Relaxed surfaces of PtAgBi2 (P-3m1)

Miller indices refer to the conventional cell with roughly a = 4.5 Å, c = 5.7 Å. A slab's termination, or an adsorbate's site, needn't be the most stable one. Unless it was free, the lattice is the bulk crystal's, which may come from another functional.

A (10-10) slab with CO added as an adsorbate (4 Ag, 8 Bi, 1 C, 1 O and 4 Pt atoms), relaxed in RPBE with the first 8 atoms held:
18
Lattice="4.5476 5.823 0 -4.5476 5.823 0 0 0 21.0239" pbc="T T F"
Bi 0 4.691 6.12
Bi 0 10.514 6.12
Ag -2.274 8.622 7.103
Ag 2.274 8.622 7.103
Pt -2.274 5.692 7.403
Pt 2.274 5.692 7.403
Bi 0 1.256 8.414
Bi 0 7.079 8.414
Bi -2.271 4.706 10.103
Bi 2.274 4.705 10.103
Ag 0.003 8.85 11.044
Pt 0.002 5.987 11.141
Ag 0 3.017 11.303
Pt 0.001 0.062 11.565
Bi -2.145 7.272 12.402
Bi 2.147 7.27 12.406
C 0.002 11.092 13.347
O 0.002 10.679 14.434

A (10-10) slab with CO added as an adsorbate (4 Ag, 8 Bi, 1 C, 1 O and 4 Pt atoms), relaxed in RPBE with the first 8 atoms held:
18
Lattice="4.5476 5.823 0 -4.5476 5.823 0 0 0 21.0239" pbc="T T F"
Bi 0 4.691 6.12
Bi 0 10.514 6.12
Ag -2.274 8.622 7.103
Ag 2.274 8.622 7.103
Pt -2.274 5.692 7.403
Pt 2.274 5.692 7.403
Bi 0 1.256 8.414
Bi 0 7.079 8.414
Bi -2.275 4.557 10.098
Bi 2.275 4.557 10.098
Pt 0 0.119 11.118
Pt 0 5.939 11.118
Ag 0 3.014 11.41
Ag 0 8.837 11.412
Bi -2.274 6.948 12.395
Bi 2.274 6.948 12.395
C 0 2.851 16.007
O 0 3.862 16.534

A (02-23) slab (16 Ag, 32 Bi and 16 Pt atoms), relaxed in r2SCAN+rVV10:
64
Lattice="8.8653 0 0 -2.2163 16.1587 0 0 0 25.2311" pbc="T T F"
Bi -0.008 5.566 7.284
Bi 4.428 5.414 7.741
Bi 4.425 8.719 7.926
Bi -0.001 8.765 7.923
Pt 2.201 7.009 8.054
Pt 6.654 7.02 8.055
Ag -0.012 3.101 8.622
Ag 4.441 11.647 8.886
Ag -0.006 11.667 8.893
Bi -0.083 14.521 9.141
Bi 4.498 14.516 9.105
Bi 2.397 1.721 9.158
Bi 6.45 1.715 9.169
Pt -0.009 0.206 9.36
Pt 2.202 16.06 9.489
Ag 2.174 4.701 9.683
Ag 6.679 4.708 9.684
Bi 2.209 7.704 10.638
Bi 6.655 7.712 10.641
Pt -0.008 9.434 10.683
Pt 4.439 9.434 10.682
Bi 2.212 11.171 10.745
Bi 6.654 11.224 10.761
Ag 2.282 14.009 11.218
Ag 6.612 14.166 11.181
Pt 2.236 2.722 11.811
Pt 6.616 2.707 11.816
Bi -0.01 4.485 11.84
Bi 4.432 4.492 11.783
Bi -0.017 1.019 11.964
Bi 4.431 0.958 12.068
Ag 4.432 7.448 12.603
Ag 0.001 7.471 12.628
Bi 0.001 13.961 13.163
Bi 4.45 13.901 13.267
Bi 0 10.427 13.448
Bi 4.443 10.434 13.391
Pt 2.196 12.198 13.42
Pt 6.682 12.212 13.415
Ag 6.686 0.753 14.05
Ag 2.15 0.91 14.013
Bi 2.22 3.748 14.486
Bi 6.644 3.695 14.47
Pt -0.006 5.485 14.549
Pt 4.441 5.485 14.548
Bi 2.223 7.215 14.593
Bi 6.643 7.207 14.591
Ag 2.258 10.218 15.548
Ag 6.619 10.211 15.547
Pt 0.014 15.018 15.742
Pt 4.442 14.713 15.871
Bi 4.516 0.398 16.09
Bi 8.8 0.403 16.126
Bi 2.036 13.199 16.074
Bi 6.848 13.204 16.062
Ag -0.008 3.272 16.346
Ag 4.439 3.252 16.339
Ag 4.445 11.818 16.609
Pt 2.232 7.91 17.177
Pt 6.644 7.899 17.176
Bi 0.008 6.2 17.305
Bi 4.434 6.155 17.309
Bi 0.005 9.505 17.49
Bi 4.441 9.353 17.947

A (11-21) slab (14 Ag, 28 Bi and 14 Pt atoms), relaxed in r2SCAN+rVV10 with the first 22 atoms held:
56
Lattice="7.195 0 0 0.9976 12.987 0 0 0 28.9087" pbc="T T F"
Bi 3.497 0.82 11.943
Bi 7.594 7.313 11.943
Pt 7.195 4.539 12.39
Pt 4.096 11.032 12.39
Bi 6.796 1.764 12.837
Bi 3.698 8.258 12.837
Ag 2.232 3.131 13.422
Ag 6.328 9.624 13.422
Bi 4.863 4.497 14.007
Bi 1.764 10.991 14.007
Pt 4.464 1.723 14.454
Pt 1.365 8.216 14.454
Bi 0.967 5.442 14.901
Bi 5.063 11.935 14.901
Ag 6.696 0.315 15.486
Ag 3.597 6.808 15.486
Bi 2.132 1.681 16.071
Bi 6.228 8.175 16.071
Pt 5.83 5.4 16.518
Pt 2.731 11.894 16.518
Bi 5.431 2.626 16.965
Bi 2.332 9.119 16.965
Bi 6.351 12.431 7.731
Bi 1.864 6.38 7.863
Bi 0.699 1.196 8.352
Bi 4.86 7.36 8.529
Pt 1.35 3.84 8.581
Pt 5.378 10.093 8.722
Ag 3.884 12.599 8.989
Ag 3.612 2.304 9.16
Ag 7.588 8.544 9.152
Bi 6.153 3.71 9.866
Bi 2.95 10.02 9.919
Pt 5.787 0.886 10.265
Pt 2.687 7.295 10.408
Bi 2.435 4.575 10.899
Bi 6.547 11.12 10.928
Ag 1.956 12.611 11.158
Ag 5.061 6.073 11.26
Ag 0.769 3.866 17.648
Ag 4.871 10.315 17.75
Bi 3.395 5.364 18.01
Bi 7.475 11.806 17.981
Pt 3.142 2.643 18.501
Pt 7.238 9.053 18.643
Bi 6.872 6.229 19.043
Bi 3.877 12.906 18.99
Ag 2.218 7.635 19.748
Ag 5.437 1.395 19.756
Ag 2.943 10.327 19.92
Pt 1.449 12.833 20.187
Pt 4.479 6.099 20.328
Bi 0.969 2.579 20.38
Bi 5.13 8.743 20.556
Bi 3.966 3.559 21.045
Bi 7.671 10.495 21.177

A (31-40) slab (10 Ag, 20 Bi and 10 Pt atoms), relaxed in r2SCAN+rVV10:
40
Lattice="5.6674 0 0 0 15.9822 0 0 0 25.4618" pbc="T T F"
Bi 4.527 15.172 7.473
Ag 2.819 12.832 8.202
Bi 4.498 3.692 8.406
Pt 5.658 12.859 8.364
Bi 1.083 10.362 8.605
Ag 2.711 1.311 8.868
Pt 5.512 1.199 9.082
Bi 4.64 8.038 9.281
Bi 1.296 14.864 9.724
Ag 2.733 5.572 9.926
Pt 5.563 5.574 10.125
Bi 1.173 3.116 10.644
Bi 4.401 12.206 10.663
Ag 2.847 9.694 10.9
Pt 0.026 9.834 11.249
Bi 4.398 0.55 11.556
Bi 1.266 7.361 11.803
Pt 0.056 14.122 12.257
Ag 2.874 14.132 12.324
Bi 4.325 4.964 12.559
Bi 1.342 11.633 12.903
Ag 2.793 2.465 13.138
Pt 5.612 2.475 13.205
Bi 4.402 9.236 13.658
Bi 1.269 0.065 13.905
Pt 5.642 6.763 14.213
Ag 2.82 6.903 14.562
Bi 1.267 4.391 14.799
Bi 4.494 13.48 14.817
Pt 0.104 11.023 15.337
Ag 2.935 11.025 15.536
Bi 4.372 1.733 15.738
Bi 1.027 8.559 16.181
Pt 0.155 15.398 16.38
Ag 2.957 15.286 16.594
Bi 4.584 6.235 16.857
Pt 0.009 3.738 17.098
Bi 1.169 12.905 17.056
Ag 2.849 3.765 17.26
Bi 1.141 1.425 17.988

A (11-21) slab (7 Ag, 14 Bi and 7 Pt atoms), relaxed in r2SCAN+rVV10 with the first 10 atoms held:
28
Lattice="7.195 0 0 3.0987 6.4935 0 0 0 28.3237" pbc="T T F"
Bi 7.961 3.509 11.943
Pt 3.099 1.955 12.39
Bi 5.431 0.4 12.837
Ag 5.331 3.363 13.422
Bi 5.231 6.325 14.007
Pt 7.563 4.771 14.454
Bi 2.7 3.216 14.901
Ag 9.795 6.179 15.486
Bi 6.596 2.648 16.071
Pt 1.733 1.093 16.518
Bi 2.389 4.456 7.698
Bi 6.266 1.04 8.148
Pt 4.234 2.731 8.668
Ag 1.463 2.107 8.881
Ag 6.675 4.064 9.105
Bi 3.455 0.449 10.001
Pt 8.925 5.56 10.245
Bi 4.086 4.184 10.898
Ag 0.714 0.673 11.245
Bi 7.17 6.039 16.941
Ag 4.024 2.366 17.692
Bi 3.836 5.389 18.036
Pt 6.228 3.942 18.495
Bi 1.374 2.441 19.05
Ag 8.245 5.509 19.735
Pt 0.337 0.29 20.287
Bi 5.322 1.99 20.376
Bi 5.571 5.206 20.959

A (10-13) slab (14 Ag, 28 Bi and 14 Pt atoms), relaxed in r2SCAN+rVV10 with the first 18 atoms held:
56
Lattice="8.8653 0 0 2.2163 12.8354 0 0 0 26.3825" pbc="T T F"
Ag 2.216 7.198 11.496
Ag 6.649 7.198 11.496
Bi 2.216 1.896 12.315
Bi 6.649 1.896 12.315
Pt 4.433 11.893 12.344
Pt 8.865 11.893 12.344
Bi 4.433 9.055 12.373
Bi 8.865 9.055 12.373
Ag 4.433 3.754 13.191
Ag 8.865 3.754 13.191
Pt 2.216 8.449 14.039
Pt 6.649 8.449 14.039
Bi 2.216 11.287 14.01
Bi 6.649 11.287 14.01
Bi 2.216 5.611 14.068
Bi 6.649 5.611 14.068
Ag 2.216 0.309 14.886
Ag 6.649 0.309 14.886
Bi 9.038 6.974 7.703
Bi 2.272 10.973 7.683
Bi 4.253 7.036 7.788
Ag 8.649 1.067 8.232
Ag 4.564 12.753 8.456
Bi 6.616 3.13 8.923
Pt 2.203 8.515 8.925
Bi 2.231 2.977 8.962
Pt 6.642 5.949 9.031
Bi 6.756 8.775 9.008
Pt 2.206 5.735 9.105
Ag 4.23 10.276 9.748
Ag 9.165 10.381 9.778
Pt 4.449 2.417 10.65
Bi 4.458 5.239 10.634
Bi 8.82 5.263 10.619
Bi 6.644 12.431 10.59
Pt 8.855 2.509 10.67
Bi 2.206 12.495 10.771
Bi 8.875 7.847 15.611
Bi 4.407 2.268 15.749
Pt 8.876 4.998 15.713
Pt 4.416 5.09 15.733
Bi 8.91 2.244 15.763
Bi 4.438 7.912 15.793
Ag 1.917 9.961 16.605
Ag 6.852 10.066 16.635
Pt 6.659 1.772 17.277
Pt 2.223 1.559 17.351
Bi 6.634 4.53 17.42
Bi 4.326 11.567 17.375
Bi 2.249 4.377 17.46
Pt 8.878 11.827 17.458
Ag 6.518 7.589 17.927
Ag 9.082 6.441 18.15
Bi 4.612 0.472 18.594
Bi 8.692 0.533 18.68
Bi 8.81 9.369 18.7

A (21-30) slab (8 Ag, 16 Bi and 8 Pt atoms), relaxed in r2SCAN+rVV10:
32
Lattice="5.6674 0 0 0 11.7277 0 0 0 25.5838" pbc="T T F"
Bi 4.521 10.73 7.387
Ag 2.816 8.335 7.941
Bi 1.07 5.819 8.14
Pt 5.651 8.341 8.097
Bi 4.636 3.393 8.553
Ag 2.744 0.917 8.962
Pt 5.556 0.842 9.179
Bi 1.271 10.165 9.683
Ag 2.83 4.909 10.347
Bi 4.418 7.45 10.331
Pt 0.008 5.003 10.688
Bi 1.198 2.484 10.999
Bi 4.397 11.698 11.592
Pt 0.018 9.223 12.119
Ag 2.846 9.204 12.168
Bi 1.302 6.668 12.556
Bi 4.365 4.222 13.028
Ag 2.822 1.686 13.415
Pt 5.649 1.667 13.465
Bi 1.27 10.92 13.992
Bi 4.469 8.406 14.585
Pt 5.66 5.887 14.896
Ag 2.837 5.981 15.237
Bi 1.25 3.44 15.253
Bi 4.397 0.725 15.9
Pt 0.111 10.048 16.405
Ag 2.923 9.973 16.622
Bi 1.031 7.497 17.03
Bi 4.598 5.071 17.444
Pt 0.016 2.549 17.487
Ag 2.851 2.555 17.642
Bi 1.146 0.16 18.196

A (31-41) slab (10 Ag, 20 Bi and 10 Pt atoms), relaxed in r2SCAN+rVV10 with the first 15 atoms held:
40
Lattice="7.195 0 0 -2.363 12.8092 0 0 0 25.7259" pbc="T T F"
Bi 2.7 5.85 11.171
Pt 4.832 10.508 11.293
Bi 2.132 2.358 11.416
Ag -0.131 12.174 11.817
Bi -0.031 9.181 12.218
Pt 4.464 1.03 12.34
Bi -0.599 5.689 12.462
Ag 6.696 2.696 12.863
Bi 4.433 12.512 13.264
Pt 1.733 4.361 13.386
Bi 3.865 9.02 13.508
Ag 3.965 6.027 13.909
Bi 4.065 3.034 14.31
Pt -0.998 7.692 14.433
Bi 1.134 12.351 14.555
Bi 4.943 3.073 7.171
Bi 1.318 5.687 8.151
Ag 0.604 2.878 8.463
Pt 5.814 0.883 8.577
Ag 2.932 1.097 8.687
Bi -1.615 11.96 8.921
Ag 5.669 5.395 8.984
Pt 3.162 3.898 9.205
Bi 5.372 8.596 9.325
Pt 0.309 7.151 10.275
Bi 2.502 11.834 10.343
Bi 5.395 2.816 10.414
Ag 2.626 8.771 10.571
Ag 1.157 9.464 15.138
Bi 1.356 6.437 15.293
Pt 3.503 11.022 15.432
Bi 0.768 2.691 15.552
Ag -1.413 12.569 16.154
Bi -1.612 9.543 16.432
Pt 3.116 1.585 16.478
Bi 5.141 6.136 16.724
Ag 5.45 3.001 17.052
Pt 0.311 4.819 17.157
Bi 5.238 0.05 17.352
Bi 2.732 3.905 17.978

A (10-11) slab (10 Ag, 20 Bi and 10 Pt atoms), relaxed in r2SCAN+rVV10:
40
Lattice="7.195 0 0 -2.7309 8.4342 0 0 0 30.3516" pbc="T T F"
Pt 4.307 8.357 7.837
Bi 3.451 3.469 8.645
Bi -0.628 2.352 8.811
Bi -1.821 6.149 8.841
Bi 1.929 7.614 8.759
Ag 2.099 0.805 9.004
Ag 0.788 4.838 8.998
Pt 4.411 1.473 10.457
Pt 3.089 5.632 10.47
Ag -0.411 2.198 11.808
Ag -1.76 6.427 11.819
Bi 2.156 0.717 11.945
Bi 0.816 4.907 11.945
Bi 2.743 7.886 12.125
Bi 4.083 3.656 12.199
Pt 0.396 7.117 13.625
Pt 1.741 2.894 13.67
Bi -0.622 2.139 14.936
Bi -1.963 6.342 14.931
Ag 2.617 7.83 15.138
Ag 3.948 3.614 15.214
Bi 2.723 0.871 15.416
Bi 1.333 5.102 15.421
Pt 0.36 0.116 16.682
Pt -1.026 4.327 16.727
Bi 3.822 3.558 18.226
Bi 2.482 7.788 18.152
Bi -0.055 2.293 18.406
Bi -1.445 6.537 18.406
Ag 2.513 0.812 18.544
Ag 1.13 5.017 18.533
Pt 4.886 1.537 19.894
Pt 3.476 5.813 19.882
Ag 0.002 2.205 21.348
Ag -1.418 6.606 21.353
Bi 2.729 0.658 21.541
Bi 1.192 5.295 21.511
Bi 4.636 3.83 21.593
Bi 3.114 7.975 21.706
Pt 2.258 3.088 22.515

A (12-31) slab (16 Ag, 32 Bi and 16 Pt atoms), relaxed in r2SCAN+rVV10 with the first 22 atoms held:
64
Lattice="9.5428 0 0 0.5547 14.3793 0 0 0 25.7048" pbc="T T F"
Bi 3.666 1.992 10.908
Bi 3.944 9.182 10.908
Ag 8.137 3.654 11.447
Ag 8.415 10.844 11.447
Bi 3.065 5.317 11.985
Bi 3.343 12.506 11.985
Pt 0.277 5.823 12.15
Pt 0.555 13.013 12.15
Bi 7.032 6.33 12.314
Bi 7.31 13.519 12.314
Ag 1.683 0.802 12.852
Ag 1.96 7.992 12.852
Bi 6.154 2.465 13.391
Bi 6.431 9.654 13.391
Pt 3.366 2.971 13.555
Pt 3.643 10.161 13.555
Bi 0.578 3.478 13.719
Bi 0.855 10.667 13.719
Ag 5.049 5.14 14.258
Ag 5.326 12.33 14.258
Bi 9.52 6.802 14.797
Bi 9.797 13.992 14.797
Bi 2.973 6.47 7.736
Bi 3.161 13.715 7.771
Bi 6.948 0.91 7.998
Bi 7.253 7.554 8.186
Pt 0.407 7.207 8.302
Pt 10.069 14.315 8.357
Ag 2.241 9.252 8.522
Ag 1.786 2.057 8.633
Bi 6.188 10.497 8.668
Bi 6.088 3.761 9.129
Ag 7.834 12.664 9.093
Pt 3.334 4.307 9.423
Bi 0.561 4.74 9.44
Pt 3.738 11.504 9.399
Bi 0.995 11.838 9.488
Ag 5.351 13.793 9.724
Ag 5.053 6.519 9.884
Bi 9.22 1.054 10.749
Bi 9.494 8.229 10.717
Pt 6.438 1.478 10.789
Pt 6.712 8.661 10.771
Pt 6.474 0.134 14.934
Pt 6.748 7.317 14.915
Bi 3.692 0.565 14.988
Bi 3.966 7.74 14.956
Ag 8.133 2.275 15.821
Ag 8.389 9.38 15.98
Bi 3.202 11.336 16.217
Bi 3.082 4.054 16.265
Pt 0.31 4.487 16.281
Pt 0.46 11.67 16.306
Bi 7.098 5.034 16.576
Ag 5.907 10.51 16.612
Bi 7.553 12.677 17.036
Ag 1.857 6.737 17.072
Ag 1.957 13.922 17.183
Pt 3.671 8.858 17.347
Pt 3.236 1.588 17.403
Bi 5.932 1.241 17.518
Bi 6.238 7.884 17.706
Bi 1.037 9.459 17.934
Bi 0.67 2.325 17.969
